Relaxed structures from a DFT study of an adlayer of acac on Si-terminated NiSi2(111)

They can include metastable forms and reference structures, such as a clean host or a free molecule. Learned potentials proposed many of the starting structures, and made any amorphous part.

A slab (C20H28Ni48O8Si96), relaxed in rev-vdW-DF2 with the first 72 atoms held:
200
Lattice="13.3188 0 0 -6.6594 11.5344 0 0 0 32.5" pbc="T T F"
Si 2.22 0 6
Si 8.879 0 6
Si -1.11 1.922 6
Si 5.549 1.922 6
Si 2.22 3.845 6
Si 8.879 3.845 6
Si -1.11 5.767 6
Si 5.55 5.767 6
Si -4.44 7.69 6
Si 2.22 7.69 6
Si -1.11 9.612 6
Si 5.55 9.612 6
Ni 4.44 0 6.785
Ni 11.099 0 6.785
Ni 1.11 1.922 6.785
Ni 7.769 1.922 6.785
Ni -2.22 3.845 6.785
Ni 4.44 3.845 6.785
Ni 1.11 5.767 6.785
Ni 7.769 5.767 6.785
Ni -2.22 7.69 6.785
Ni 4.44 7.69 6.785
Ni -5.549 9.612 6.785
Ni 1.11 9.612 6.785
Si 0 0 7.57
Si 6.659 0 7.57
Si 3.33 1.922 7.57
Si 9.989 1.922 7.57
Si 0 3.845 7.57
Si 6.659 3.845 7.57
Si -3.33 5.767 7.57
Si 3.33 5.767 7.57
Si 0 7.69 7.57
Si 6.659 7.69 7.57
Si -3.33 9.612 7.57
Si 3.33 9.612 7.57
Si 4.44 0 9.139
Si 11.099 0 9.139
Si 1.11 1.922 9.139
Si 7.769 1.922 9.139
Si -2.22 3.845 9.139
Si 4.44 3.845 9.139
Si 1.11 5.767 9.139
Si 7.769 5.767 9.139
Si -2.22 7.69 9.139
Si 4.44 7.69 9.139
Si -5.549 9.612 9.139
Si 1.11 9.612 9.139
Ni 0 0 9.924
Ni 6.659 0 9.924
Ni 3.33 1.922 9.924
Ni 9.989 1.922 9.924
Ni 0 3.845 9.924
Ni 6.659 3.845 9.924
Ni -3.33 5.767 9.924
Ni 3.33 5.767 9.924
Ni 0 7.69 9.924
Ni 6.659 7.69 9.924
Ni -3.33 9.612 9.924
Ni 3.33 9.612 9.924
Si 2.22 0 10.709
Si 8.879 0 10.709
Si -1.11 1.922 10.709
Si 5.549 1.922 10.709
Si 2.22 3.845 10.709
Si 8.879 3.845 10.709
Si -1.11 5.767 10.709
Si 5.55 5.767 10.709
Si -4.44 7.69 10.709
Si 2.22 7.69 10.709
Si -1.11 9.612 10.709
Si 5.55 9.612 10.709
Si 0.011 0.01 12.293
Si 6.665 0.011 12.278
Si 3.336 1.93 12.295
Si 9.996 1.933 12.28
Si 6.671 3.85 12.292
Si 0.005 3.862 12.284
Si -3.323 5.779 12.278
Si 3.338 5.777 12.297
Si 0.005 7.703 12.281
Si 6.669 7.709 12.289
Si -3.308 9.63 12.285
Si 3.333 9.631 12.288
Ni -1.102 1.941 13.031
Ni 5.561 1.924 13.045
Ni 2.219 3.849 13.05
Ni 5.565 5.779 13.037
Ni -4.42 7.709 13.041
Ni 2.22 7.711 13.034
Ni 2.228 0.001 13.062
Ni 8.871 0.019 13.062
Ni 8.9 3.848 13.062
Ni -1.116 5.782 13.054
Ni -1.087 9.623 13.079
Ni 5.55 9.62 13.058
Si 11.104 0.015 13.816
Si 4.444 3.847 13.848
Si 1.115 5.777 13.816
Si 7.78 5.775 13.811
Si 4.442 0.009 13.87
Si 1.109 1.922 13.879
Si 7.764 1.936 13.888
Si -2.199 3.846 13.884
Si -2.214 7.7 13.868
Si 4.435 7.686 13.872
Si 1.132 9.621 13.898
Si 7.767 9.61 13.864
Si -1.108 1.937 15.439
Si -4.409 7.697 15.433
Si 2.216 7.702 15.447
Si 8.873 0.046 15.469
Si 5.548 1.922 15.47
Si 2.216 3.838 15.492
Si 8.929 3.847 15.47
Si -1.105 5.794 15.458
Si 5.563 5.761 15.467
Si -1.071 9.63 15.477
Si 5.533 9.61 15.492
Si -4.44 11.524 15.491
Ni 11.096 0.03 16.074
Ni 4.439 3.836 16.116
Ni 1.112 5.788 16.073
Ni 7.808 5.774 16.068
Ni 4.442 0.008 16.169
Ni 1.094 1.903 16.162
Ni 7.766 1.976 16.204
Ni -2.161 3.864 16.201
Ni -2.195 7.718 16.178
Ni 4.42 7.662 16.16
Ni 1.16 9.643 16.22
Ni 7.751 9.575 16.161
Si 6.662 0.04 16.927
Si 10.035 1.922 16.937
Si 9.975 5.779 16.908
Si 0.05 7.679 16.936
Si -3.352 9.614 16.896
Si 3.295 1.944 17.024
Si 0.077 3.852 16.988
Si 6.616 3.907 16.968
Si 3.327 5.713 16.981
Si 6.617 7.633 16.965
Si 3.413 9.615 16.985
Si 6.647 11.502 16.971
O 3.146 2.005 18.73
O 0.473 4.114 18.685
O 6.596 4.352 18.669
O 3.058 5.395 18.68
O 6.558 7.235 18.676
O 3.91 9.884 18.659
O 6.48 11.163 18.681
H -1.871 5.387 19.191
H -2.563 11.239 19.162
H 1.57 11.213 19.177
H 8.641 2.736 19.283
H -4.791 8.901 19.354
C 7.546 4.53 19.57
C 0.202 5.067 19.558
C 7.491 7.066 19.594
C 3.622 10.81 19.555
C 12.6 0.277 19.697
C 3.999 1.714 19.736
H 0.585 1.954 19.701
C 2.524 6.067 19.677
H 3.885 7.699 19.662
C 4.474 0.443 19.873
H -0.776 9.597 19.894
C -1.206 5.133 20.042
C 7.938 5.804 20.004
C 2.213 10.875 20.018
C 11.261 0.133 20.074
C 8.164 3.293 20.117
H 4.747 3.671 20.071
C 1.181 5.939 20.05
C 8.051 8.319 20.171
H 1.852 9.867 20.275
C 0.21 1.194 20.413
H -1.535 4.14 20.391
C 3.457 6.984 20.389
H 7.391 2.619 20.527
C 4.248 2.87 20.641
H 7.235 8.956 20.55
H 1.101 0.636 20.748
H 8.694 5.813 20.791
H -1.341 5.878 20.836
H 4.312 6.406 20.78
H 8.721 0.02 20.865
H 10.935 0.763 20.903
H 8.916 3.507 20.887
H 0.856 6.593 20.862
C -1.09 9.972 20.885
C -1.225 11.488 20.854
H 3.276 3.277 20.966
H -4.535 8.13 20.965
H -2.066 9.507 21.1
H 2.975 7.527 21.211
H -0.261 1.687 21.273
H 4.859 2.581 21.502
O 6.124 0.66 21.601
H -0.361 9.674 21.648

A slab (C35H49Ni48O14Si96), relaxed in rev-vdW-DF2 with the first 72 atoms held:
242
Lattice="13.3188 0 0 -6.6594 11.5344 0 0 0 32.5" pbc="T T F"
Si 2.22 0 6
Si 8.879 0 6
Si -1.11 1.922 6
Si 5.549 1.922 6
Si 2.22 3.845 6
Si 8.879 3.845 6
Si -1.11 5.767 6
Si 5.55 5.767 6
Si -4.44 7.69 6
Si 2.22 7.69 6
Si -1.11 9.612 6
Si 5.55 9.612 6
Ni 4.44 0 6.785
Ni 11.099 0 6.785
Ni 1.11 1.922 6.785
Ni 7.769 1.922 6.785
Ni -2.22 3.845 6.785
Ni 4.44 3.845 6.785
Ni 1.11 5.767 6.785
Ni 7.769 5.767 6.785
Ni -2.22 7.69 6.785
Ni 4.44 7.69 6.785
Ni -5.549 9.612 6.785
Ni 1.11 9.612 6.785
Si 0 0 7.57
Si 6.659 0 7.57
Si 3.33 1.922 7.57
Si 9.989 1.922 7.57
Si 0 3.845 7.57
Si 6.659 3.845 7.57
Si -3.33 5.767 7.57
Si 3.33 5.767 7.57
Si 0 7.69 7.57
Si 6.659 7.69 7.57
Si -3.33 9.612 7.57
Si 3.33 9.612 7.57
Si 4.44 0 9.139
Si 11.099 0 9.139
Si 1.11 1.922 9.139
Si 7.769 1.922 9.139
Si -2.22 3.845 9.139
Si 4.44 3.845 9.139
Si 1.11 5.767 9.139
Si 7.769 5.767 9.139
Si -2.22 7.69 9.139
Si 4.44 7.69 9.139
Si -5.549 9.612 9.139
Si 1.11 9.612 9.139
Ni 0 0 9.924
Ni 6.659 0 9.924
Ni 3.33 1.922 9.924
Ni 9.989 1.922 9.924
Ni 0 3.845 9.924
Ni 6.659 3.845 9.924
Ni -3.33 5.767 9.924
Ni 3.33 5.767 9.924
Ni 0 7.69 9.924
Ni 6.659 7.69 9.924
Ni -3.33 9.612 9.924
Ni 3.33 9.612 9.924
Si 2.22 0 10.709
Si 8.879 0 10.709
Si -1.11 1.922 10.709
Si 5.549 1.922 10.709
Si 2.22 3.845 10.709
Si 8.879 3.845 10.709
Si -1.11 5.767 10.709
Si 5.55 5.767 10.709
Si -4.44 7.69 10.709
Si 2.22 7.69 10.709
Si -1.11 9.612 10.709
Si 5.55 9.612 10.709
Si 6.649 0.007 12.295
Si 3.336 1.933 12.294
Si 9.985 1.943 12.299
Si 0.019 3.866 12.303
Si 6.647 3.854 12.302
Si -3.319 5.785 12.292
Si 3.335 5.781 12.3
Si 0.001 7.7 12.298
Si 6.677 7.68 12.295
Si -3.312 9.623 12.289
Si 3.326 9.608 12.294
Si -6.644 11.532 12.3
Ni 2.24 0.001 13.042
Ni 8.867 0.008 13.029
Ni -1.098 1.937 13.015
Ni 5.537 1.924 13.049
Ni 8.869 3.873 13.031
Ni -1.109 5.781 13.05
Ni -4.411 7.704 13.043
Ni 2.214 7.698 13.045
Ni 5.559 9.585 13.016
Ni 2.242 3.859 13.052
Ni 5.55 5.774 13.06
Ni -1.109 9.619 13.052
Si 4.442 11.519 13.747
Si 1.124 1.919 13.835
Si 7.759 1.935 13.833
Si 11.096 3.848 13.848
Si -5.543 9.61 13.845
Si 4.45 0 13.928
Si 4.454 3.847 13.93
Si 1.11 5.769 13.88
Si 7.768 5.796 13.877
Si -2.204 7.7 13.929
Si 4.419 7.673 13.903
Si 1.102 9.611 13.891
Si 12.216 1.884 15.438
Si 5.527 9.549 15.436
Si 8.851 0.009 15.451
Si 5.553 1.916 15.508
Si 2.24 3.823 15.491
Si 8.845 3.894 15.453
Si -1.131 5.755 15.483
Si 5.55 5.774 15.518
Si -4.403 7.715 15.466
Si 2.19 7.681 15.498
Si -1.104 9.611 15.501
Si -4.413 11.516 15.48
Ni 4.425 11.481 15.978
Ni 1.124 1.882 16.107
Ni 7.767 1.962 16.098
Ni 11.076 3.796 16.125
Ni 7.751 9.609 16.114
Ni 4.472 3.838 16.238
Ni 1.073 5.73 16.163
Ni 7.785 5.834 16.154
Ni -2.205 7.687 16.24
Ni 4.39 7.675 16.208
Ni 1.109 9.63 16.18
Ni -2.196 11.527 16.239
Si 9.972 1.881 16.846
Si -0.036 3.729 16.944
Si 6.536 11.437 16.912
Si 3.363 1.921 17.049
Si 10.005 5.661 17.03
Si 6.679 7.755 17.033
Si -3.402 9.666 17.049
Si 3.316 9.656 17.026
Si 6.743 0.053 17.067
Si 6.763 3.893 17.065
Si 3.214 5.677 17.052
Si 0.043 7.733 17.05
H 1.333 1.132 18.194
H -0.627 5.706 18.217
H 5.057 6.419 18.166
H -4.083 7.568 18.189
O 9.991 1.081 18.384
O -0.133 3.406 18.728
O 7.355 4.151 18.726
O 6.214 11.224 18.703
O 7.157 0.357 18.763
O 3.308 9.736 18.785
O 3.42 1.878 18.855
O 3.045 5.382 18.891
O 10.083 5.396 18.851
O 0.223 7.862 18.878
O 6.773 7.906 18.863
H -0.952 9.728 18.89
O -3.812 9.864 18.864
H 5.808 2.162 19.19
C -0.281 5.645 19.249
C -3.765 7.602 19.229
C 1.397 0.918 19.268
C 5.061 6.418 19.259
H 4.796 3.561 19.433
H -2 11.034 19.432
C 0.336 0.134 19.666
C 10.178 1.161 19.659
H 10.959 3.14 19.669
C -0.067 4.339 19.656
C -3.332 6.386 19.712
C 0.107 6.884 19.745
C 6.053 7.247 19.743
C -3.744 8.896 19.736
C -1.125 10.429 19.715
C 2.588 1.397 19.757
C 3.936 5.782 19.77
C 5.63 3 19.874
C 6.83 3.842 19.902
C 0.001 11.361 19.88
C 3.371 10.206 19.995
H 9.306 2.991 20.247
C 10.296 2.506 20.273
C 3.53 11.528 20.414
H 3.273 8.178 20.637
H -1.317 9.9 20.649
H 5.365 2.647 20.87
H 8.381 4.821 20.921
H 1.291 3.409 21.008
C 0.276 3.83 21.016
H 5.91 10.459 21.046
C 7.117 0.269 21.099
H 7.821 1.102 21.089
C 7.45 4.277 21.054
C -2.916 6.115 21.127
C 3.218 9.177 21.077
C 6.648 11.266 21.062
C 3.063 1.423 21.175
H -2.563 5.083 21.233
C 3.651 5.474 21.205
C 0.425 7.235 21.161
C 6.416 7.468 21.172
C -3.678 9.261 21.185
H 3.995 0.845 21.289
H 10.632 2.455 21.318
H -0.402 3 21.268
H 2.664 5.012 21.297
H 1.504 7.141 21.346
H 7.427 7.062 21.33
H -3.643 10.347 21.307
H -2.113 6.799 21.429
H 0.141 8.278 21.368
H 6.449 8.541 21.406
H 10.261 0.123 21.495
H 3.308 2.451 21.484
H 12.867 0.583 21.607
H 4.412 4.79 21.621
H 2.246 9.314 21.576
H -5.779 10.947 21.616
H -4.547 8.854 21.723
H -2.78 8.85 21.671
H 0.207 4.598 21.793
H 9.571 6.287 21.827
H 3.67 6.382 21.828
H 3.995 9.29 21.85
H 2.304 1.028 21.86
H -0.087 6.581 21.876
H 5.736 6.955 21.86
C 7.01 4.052 22.41
C 0.091 11.281 22.4
O -0.618 10.278 22.618
O 5.895 3.614 22.758
H 9.04 4.162 23.234
H 8.327 0.88 23.404
C 8.007 4.431 23.5
C 7.299 0.526 23.584
H 6.674 1.422 23.738
H 7.981 5.523 23.662
H 7.721 3.945 24.44
H 0.605 11.439 24.487

A slab (C35H49Ni48O14Si96), relaxed in rev-vdW-DF2 with the first 72 atoms held:
242
Lattice="13.3188 0 0 -6.6594 11.5344 0 0 0 32.5" pbc="T T F"
Si 2.22 0 6
Si 8.879 0 6
Si -1.11 1.922 6
Si 5.549 1.922 6
Si 2.22 3.845 6
Si 8.879 3.845 6
Si -1.11 5.767 6
Si 5.55 5.767 6
Si -4.44 7.69 6
Si 2.22 7.69 6
Si -1.11 9.612 6
Si 5.55 9.612 6
Ni 4.44 0 6.785
Ni 11.099 0 6.785
Ni 1.11 1.922 6.785
Ni 7.769 1.922 6.785
Ni -2.22 3.845 6.785
Ni 4.44 3.845 6.785
Ni 1.11 5.767 6.785
Ni 7.769 5.767 6.785
Ni -2.22 7.69 6.785
Ni 4.44 7.69 6.785
Ni -5.549 9.612 6.785
Ni 1.11 9.612 6.785
Si 0 0 7.57
Si 6.659 0 7.57
Si 3.33 1.922 7.57
Si 9.989 1.922 7.57
Si 0 3.845 7.57
Si 6.659 3.845 7.57
Si -3.33 5.767 7.57
Si 3.33 5.767 7.57
Si 0 7.69 7.57
Si 6.659 7.69 7.57
Si -3.33 9.612 7.57
Si 3.33 9.612 7.57
Si 4.44 0 9.139
Si 11.099 0 9.139
Si 1.11 1.922 9.139
Si 7.769 1.922 9.139
Si -2.22 3.845 9.139
Si 4.44 3.845 9.139
Si 1.11 5.767 9.139
Si 7.769 5.767 9.139
Si -2.22 7.69 9.139
Si 4.44 7.69 9.139
Si -5.549 9.612 9.139
Si 1.11 9.612 9.139
Ni 0 0 9.924
Ni 6.659 0 9.924
Ni 3.33 1.922 9.924
Ni 9.989 1.922 9.924
Ni 0 3.845 9.924
Ni 6.659 3.845 9.924
Ni -3.33 5.767 9.924
Ni 3.33 5.767 9.924
Ni 0 7.69 9.924
Ni 6.659 7.69 9.924
Ni -3.33 9.612 9.924
Ni 3.33 9.612 9.924
Si 2.22 0 10.709
Si 8.879 0 10.709
Si -1.11 1.922 10.709
Si 5.549 1.922 10.709
Si 2.22 3.845 10.709
Si 8.879 3.845 10.709
Si -1.11 5.767 10.709
Si 5.55 5.767 10.709
Si -4.44 7.69 10.709
Si 2.22 7.69 10.709
Si -1.11 9.612 10.709
Si 5.55 9.612 10.709
Si 0.006 0.008 12.296
Si 6.664 0.009 12.299
Si 3.337 1.929 12.295
Si 10.003 1.942 12.298
Si 6.672 3.846 12.293
Si 0.006 3.855 12.294
Si -3.326 5.774 12.296
Si 3.345 5.767 12.293
Si 0.006 7.693 12.294
Si 6.669 7.694 12.297
Si -3.324 9.611 12.301
Si 3.341 9.62 12.301
Ni 2.22 0.001 13.021
Ni 8.887 0.02 13.014
Ni -1.093 1.933 13.04
Ni 5.558 1.926 13.049
Ni 2.22 3.848 13.04
Ni 8.882 3.856 13.041
Ni -1.107 5.775 13.035
Ni -4.438 7.687 13.046
Ni 2.224 7.686 13.038
Ni -1.102 9.611 13.046
Ni 5.563 9.621 13.049
Ni 5.572 5.761 13.051
Si 4.452 7.681 13.832
Si 1.131 9.627 13.832
Si -2.225 11.533 13.849
Si 11.098 0.008 13.856
Si 1.12 1.912 13.877
Si 7.778 1.927 13.887
Si -2.217 3.845 13.858
Si 4.441 3.836 13.853
Si 1.105 5.76 13.871
Si 7.783 5.759 13.922
Si -2.221 7.681 13.881
Si -5.535 9.607 13.887
Si -4.435 11.51 15.449
Si 8.895 0.028 15.452
Si -1.091 1.92 15.492
Si 5.565 1.921 15.504
Si 2.212 3.825 15.463
Si 8.898 3.831 15.496
Si 5.571 5.738 15.474
Si -1.109 5.754 15.47
Si -4.421 7.67 15.487
Si 2.237 7.683 15.454
Si -1.093 9.607 15.477
Si 5.551 9.612 15.497
Ni 11.087 0.006 16.126
Ni -2.2 3.836 16.126
Ni 4.431 3.825 16.134
Ni 4.449 7.674 16.105
Ni 1.154 9.642 16.09
Ni -2.223 11.523 16.118
Ni 1.13 1.88 16.157
Ni 7.781 1.923 16.174
Ni 7.791 5.74 16.23
Ni 1.103 5.755 16.162
Ni -2.196 7.674 16.167
Ni -5.53 9.589 16.171
Si 3.347 5.748 16.872
Si 0.088 7.754 16.919
Si 3.38 1.902 17.034
Si 0.016 3.792 16.996
Si 6.654 3.809 17.036
Si 6.612 7.652 16.985
Si -3.234 9.614 17.026
Si 3.364 9.587 17.02
Si -0.045 11.492 16.967
Si 6.591 11.47 16.982
Si 10.062 1.953 17.062
Si 10.02 5.703 17.061
H 1.96 0.2 18.209
H 8.685 0.277 18.235
H 8.705 7.985 18.242
H -1.063 6.174 18.261
O -0.206 3.497 18.673
O 6.245 3.532 18.693
O 0.345 8.075 18.667
O 3.549 9.705 18.723
O -0.337 11.353 18.747
O 6.358 7.623 18.769
O 6.299 11.291 18.767
O 3.579 1.907 18.871
O 10.215 2.084 18.91
O 10.048 5.471 18.886
O -2.939 9.64 18.85
H 2.522 7.304 19.098
C 1.758 0.528 19.229
C 8.414 0.673 19.213
H 2.24 4.167 19.216
C -1.294 6.578 19.25
C -4.823 8.363 19.245
H 7.729 5.585 19.322
H 1.336 5.659 19.264
H 4.233 7.171 19.489
C 7.138 0.342 19.635
C -0.463 7.624 19.61
C 0.475 0.207 19.672
C 2.725 1.395 19.726
C 9.323 1.591 19.734
C -2.489 6.064 19.749
C 7.202 8.095 19.667
C -3.818 9.209 19.721
C 1.5 4.721 19.817
C 3.277 7.588 19.843
C 0.226 3.965 19.852
C 6.262 4.201 19.851
C 3.359 9.069 19.889
H 4.228 3.854 20.088
H 8.378 4.181 20.117
C 7.537 4.883 20.148
H -1.465 3.1 20.639
C 5.115 4.228 20.597
H -0.908 9.359 20.717
H 1.928 4.938 20.799
H 3.023 7.138 20.806
H 3.293 10.941 20.76
C -0.585 3.682 20.917
C -0.382 8.404 20.874
C -0.096 0.373 21.039
C 6.562 0.568 20.992
C 6.605 8.287 21.018
H 5.917 9.15 21.015
C 3.26 9.878 20.989
H 5.614 0.024 21.073
H 6.341 1.642 21.127
H 7.532 5.424 21.095
H 0.671 8.659 21.066
C -3.642 9.681 21.129
H 5.533 11.531 21.055
C 2.884 1.8 21.154
C 9.351 2.037 21.159
C -2.958 6.095 21.164
H 9.411 6.643 21.242
H 5.984 7.407 21.247
H -2.925 10.508 21.158
H -0.109 1.44 21.316
H 2.609 2.853 21.317
H 3.946 1.724 21.429
H 10.131 2.778 21.353
H 8.379 2.461 21.451
H 10.181 5.067 21.512
H -4.591 10.023 21.559
H -0.806 7.892 21.743
H 7.252 0.25 21.788
H 2.289 1.173 21.825
H 9.51 1.175 21.832
H -2.215 6.535 21.836
H 7.355 8.414 21.806
H -3.272 8.866 21.772
H -6.165 11.382 21.805
C 4.899 4.672 21.958
C -0.57 4.097 22.308
H 0.593 5.926 22.251
O 3.736 4.855 22.366
C 2.961 9.62 22.388
H 3.978 7.706 22.716
H 6.887 4.18 22.777
H 2.219 7.616 22.766
H 1.48 4.555 22.908
C 0.485 5.023 22.872
O -1.497 3.716 23.044
C 6.029 4.838 22.965
H 6.393 5.878 22.976
C 3.079 8.253 23.029
O 2.597 10.58 23.091
H 0.188 5.308 23.889
H 5.616 4.631 23.961
H 3.079 8.382 24.118

A slab (C35H49Ni48O14Si96), relaxed in rev-vdW-DF2 with the first 72 atoms held:
242
Lattice="13.3188 0 0 -6.6594 11.5344 0 0 0 32.5" pbc="T T F"
Si 2.22 0 6
Si 8.879 0 6
Si -1.11 1.922 6
Si 5.549 1.922 6
Si 2.22 3.845 6
Si 8.879 3.845 6
Si -1.11 5.767 6
Si 5.55 5.767 6
Si -4.44 7.69 6
Si 2.22 7.69 6
Si -1.11 9.612 6
Si 5.55 9.612 6
Ni 4.44 0 6.785
Ni 11.099 0 6.785
Ni 1.11 1.922 6.785
Ni 7.769 1.922 6.785
Ni -2.22 3.845 6.785
Ni 4.44 3.845 6.785
Ni 1.11 5.767 6.785
Ni 7.769 5.767 6.785
Ni -2.22 7.69 6.785
Ni 4.44 7.69 6.785
Ni -5.549 9.612 6.785
Ni 1.11 9.612 6.785
Si 0 0 7.57
Si 6.659 0 7.57
Si 3.33 1.922 7.57
Si 9.989 1.922 7.57
Si 0 3.845 7.57
Si 6.659 3.845 7.57
Si -3.33 5.767 7.57
Si 3.33 5.767 7.57
Si 0 7.69 7.57
Si 6.659 7.69 7.57
Si -3.33 9.612 7.57
Si 3.33 9.612 7.57
Si 4.44 0 9.139
Si 11.099 0 9.139
Si 1.11 1.922 9.139
Si 7.769 1.922 9.139
Si -2.22 3.845 9.139
Si 4.44 3.845 9.139
Si 1.11 5.767 9.139
Si 7.769 5.767 9.139
Si -2.22 7.69 9.139
Si 4.44 7.69 9.139
Si -5.549 9.612 9.139
Si 1.11 9.612 9.139
Ni 0 0 9.924
Ni 6.659 0 9.924
Ni 3.33 1.922 9.924
Ni 9.989 1.922 9.924
Ni 0 3.845 9.924
Ni 6.659 3.845 9.924
Ni -3.33 5.767 9.924
Ni 3.33 5.767 9.924
Ni 0 7.69 9.924
Ni 6.659 7.69 9.924
Ni -3.33 9.612 9.924
Ni 3.33 9.612 9.924
Si 2.22 0 10.709
Si 8.879 0 10.709
Si -1.11 1.922 10.709
Si 5.549 1.922 10.709
Si 2.22 3.845 10.709
Si 8.879 3.845 10.709
Si -1.11 5.767 10.709
Si 5.55 5.767 10.709
Si -4.44 7.69 10.709
Si 2.22 7.69 10.709
Si -1.11 9.612 10.709
Si 5.55 9.612 10.709
Si 0.006 0.011 12.296
Si 6.664 0.013 12.299
Si 3.337 1.932 12.295
Si 10.003 1.945 12.298
Si 6.672 3.85 12.293
Si 0.006 3.859 12.294
Si -3.326 5.777 12.296
Si 3.345 5.77 12.293
Si 0.006 7.696 12.294
Si 6.669 7.697 12.297
Si -3.324 9.615 12.301
Si 3.341 9.623 12.301
Ni 2.22 0.005 13.022
Ni 8.887 0.024 13.014
Ni -1.093 1.937 13.04
Ni 5.558 1.93 13.049
Ni 2.22 3.852 13.04
Ni 8.882 3.86 13.042
Ni -1.107 5.778 13.035
Ni -4.438 7.691 13.046
Ni 2.224 7.689 13.038
Ni -1.102 9.615 13.046
Ni 5.563 9.624 13.049
Ni 5.572 5.764 13.051
Si 4.434 0.003 13.849
Si 4.452 7.685 13.833
Si 1.131 9.631 13.831
Si 11.098 0.012 13.855
Si 1.12 1.917 13.878
Si 7.778 1.932 13.887
Si -2.217 3.849 13.859
Si 4.441 3.84 13.854
Si 1.105 5.764 13.872
Si 7.783 5.764 13.924
Si -2.221 7.685 13.882
Si -5.536 9.611 13.887
Si -4.436 11.518 15.449
Si 8.895 0.035 15.452
Si -1.091 1.927 15.492
Si 5.564 1.928 15.504
Si 2.211 3.833 15.464
Si 8.897 3.839 15.497
Si 5.571 5.745 15.475
Si -1.109 5.76 15.471
Si -4.421 7.677 15.487
Si 2.237 7.689 15.454
Si -1.094 9.614 15.477
Si 5.552 9.619 15.497
Ni 11.087 0.014 16.124
Ni -2.2 3.843 16.127
Ni 4.431 3.833 16.134
Ni 4.449 7.681 16.106
Ni 1.153 9.649 16.089
Ni -2.223 11.531 16.118
Ni 1.129 1.888 16.159
Ni 7.781 1.931 16.174
Ni 7.79 5.748 16.232
Ni 1.103 5.762 16.164
Ni -2.196 7.681 16.167
Ni -5.531 9.597 16.172
Si 3.346 5.756 16.874
Si 0.087 7.763 16.919
Si 3.38 1.91 17.035
Si 0.015 3.8 17
Si 6.654 3.816 17.038
Si 6.611 7.661 16.987
Si -3.234 9.621 17.024
Si 3.363 9.595 17.017
Si -0.045 11.5 16.967
Si 6.59 11.478 16.983
Si 10.062 1.96 17.062
Si 10.02 5.71 17.063
H 1.961 0.208 18.214
H 8.687 0.283 18.243
H -4.613 7.994 18.247
H -1.067 6.189 18.264
O -0.207 3.513 18.678
O 6.248 3.544 18.697
O 0.343 8.089 18.667
O 3.543 9.721 18.718
O -0.338 11.367 18.747
O 6.354 7.645 18.772
O -2.938 9.652 18.849
O 6.296 11.304 18.768
O 3.577 1.921 18.873
O 10.215 2.094 18.909
O 10.048 5.482 18.889
H 2.517 7.327 19.11
C 1.755 0.543 19.232
C 8.412 0.688 19.216
H 2.241 4.183 19.227
C -4.824 8.379 19.247
H 7.727 5.6 19.3
H 1.334 5.674 19.257
C -1.297 6.595 19.252
H 4.228 7.188 19.502
C 7.132 0.363 19.633
C -0.464 7.64 19.611
C 0.471 0.227 19.673
C 2.72 1.413 19.727
C 9.319 1.609 19.734
C 7.198 8.121 19.667
C -3.819 9.227 19.72
C 6.258 4.225 19.848
C 1.497 4.742 19.82
C -2.492 6.082 19.752
C 0.223 3.985 19.857
C 3.274 7.612 19.853
C 3.364 9.093 19.89
H 4.226 3.869 20.09
H 8.371 4.219 20.138
C 7.528 4.918 20.141
H -1.475 3.135 20.643
C 5.111 4.251 20.594
H -0.9 9.374 20.725
H 3.333 10.971 20.749
H 1.92 4.969 20.802
H 3.018 7.169 20.82
C -0.59 3.708 20.922
C -0.377 8.418 20.876
C -0.104 0.403 21.037
C 6.548 0.604 20.984
C 6.601 8.328 21.016
H 5.923 9.198 21.005
C 3.288 9.911 20.986
H 12.184 0.027 21.054
H 5.604 0.054 21.068
H 6.318 1.679 21.102
H 7.51 5.483 21.074
H 0.678 8.668 21.067
C -3.645 9.706 21.126
C 2.874 1.826 21.154
C 9.345 2.063 21.156
C -2.964 6.12 21.165
H 9.404 6.668 21.238
H 5.97 7.457 21.249
H -2.921 10.527 21.153
H -0.117 1.473 21.305
H 10.117 2.815 21.344
H 2.603 2.881 21.31
H 3.935 1.748 21.435
H 8.369 2.477 21.448
H 10.175 5.094 21.52
H -4.593 10.06 21.55
H -0.799 7.904 21.746
H 7.235 0.303 21.789
H 2.274 1.206 21.826
H 9.519 1.207 21.834
H -2.224 6.566 21.836
H 7.351 8.451 21.805
H -3.285 8.891 21.776
H -6.175 11.42 21.809
C 4.897 4.708 21.951
C -0.575 4.12 22.314
H 0.612 5.934 22.296
O 3.735 4.897 22.359
C 3.018 9.668 22.393
H 3.984 7.726 22.718
H 6.892 4.229 22.763
H 2.223 7.686 22.779
H 1.488 4.534 22.901
C 0.499 5.015 22.892
O -1.517 3.759 23.041
C 6.029 4.879 22.956
H 6.383 5.923 22.97
C 3.102 8.298 23.036
O 2.708 10.642 23.101
H 0.217 5.276 23.919
H 5.621 4.666 23.952
H 3.114 8.429 24.125
